Relaxed structures from a DFT study of the B20 CoSi(001) / 7 atomic planes of N-terminated rock-salt TaN(111) / B20 CoSi(001) junction

They can include metastable forms and reference structures, such as a clean host or a free molecule. Learned potentials proposed many of the starting structures, and made any amorphous part.

One of the parted halves (50 Co and 50 Si atoms, net moment 2 μB), relaxed in r2SCAN with the first 40 atoms held:
100
Lattice="6.2043 0 0 -3.1022 15.7141 0 0 0 44" pbc="T T F"
Co 0.355 3.09 33.927
Co 3.457 6.232 33.927
Co 0.355 9.375 33.927
Co 3.457 12.518 33.927
Co 0.355 15.661 33.927
Si 1.325 0.863 33.976
Si 4.427 4.006 33.976
Si 1.325 7.148 33.976
Si -1.777 10.291 33.976
Si 1.325 13.434 33.976
Si 5.006 1.447 34.795
Co 2.804 2.434 34.839
Si 1.903 4.59 34.795
Co -0.299 5.577 34.839
Si -1.199 7.733 34.795
Co 2.804 8.72 34.839
Si 1.903 10.876 34.795
Co -0.299 11.862 34.839
Si -1.199 14.018 34.795
Co 2.804 15.005 34.839
Co 1.9 0.202 36.106
Co 5.002 3.345 36.106
Co 1.9 6.488 36.106
Co -1.203 9.63 36.106
Co 1.9 12.773 36.106
Si 0.93 2.429 36.155
Si 4.032 5.572 36.155
Si 0.93 8.714 36.155
Si -2.172 11.857 36.155
Si 0.93 15 36.155
Co 5.655 0.858 37.017
Si 3.453 1.844 36.973
Co 2.553 4 37.017
Si 0.351 4.987 36.973
Co -0.549 7.143 37.017
Si 3.453 8.13 36.973
Co 2.553 10.286 37.017
Si 0.351 11.273 36.973
Co -0.549 13.429 37.017
Si -2.751 14.416 36.973
Si 0.963 2.345 27.433
Si 4.066 5.49 27.432
Si 0.96 8.635 27.435
Si -2.123 11.769 27.441
Si 0.964 14.921 27.43
Co 1.95 0.187 27.484
Co 5.053 3.332 27.482
Co 1.95 6.476 27.479
Co -1.157 9.608 27.475
Co 1.949 12.755 27.476
Si 3.455 1.801 28.046
Si 0.352 4.944 28.043
Si 3.451 8.087 28.037
Si 0.347 11.228 28.024
Si -2.755 14.375 28.04
Co 5.656 0.816 28.303
Co 2.553 3.958 28.304
Co -0.548 7.101 28.308
Co 2.54 10.245 28.309
Co -0.543 13.381 28.307
Si 1.333 0.866 29.593
Co 0.383 3.092 29.583
Si 4.436 4.007 29.591
Co 3.483 6.236 29.582
Si 1.334 7.146 29.59
Co 0.374 9.395 29.592
Si -1.778 10.299 29.578
Co 3.478 12.522 29.573
Si 1.331 13.438 29.594
Co 0.382 15.662 29.582
Si 5.009 1.459 30.399
Si 1.907 4.601 30.4
Si -1.202 7.737 30.397
Si 1.905 10.901 30.399
Si -1.198 14.033 30.395
Co 2.792 2.437 30.468
Co -0.312 5.579 30.467
Co 2.783 8.733 30.468
Co -0.319 11.846 30.467
Co 2.791 15.004 30.462
Co 1.901 0.199 31.737
Co 4.998 3.341 31.738
Co 1.893 6.487 31.739
Co -1.212 9.624 31.714
Co 1.9 12.775 31.743
Si 0.932 2.424 31.792
Si 4.031 5.562 31.791
Si 0.932 8.707 31.797
Si -2.175 11.866 31.787
Si 0.932 14.998 31.795
Co 5.66 0.859 32.646
Si 3.455 1.843 32.606
Co 2.556 4.001 32.646
Si 0.353 4.982 32.598
Co -0.548 7.141 32.644
Si 3.453 8.122 32.598
Co 2.57 10.279 32.644
Si 0.357 11.277 32.6
Co -0.552 13.424 32.646
Si -2.749 14.419 32.598
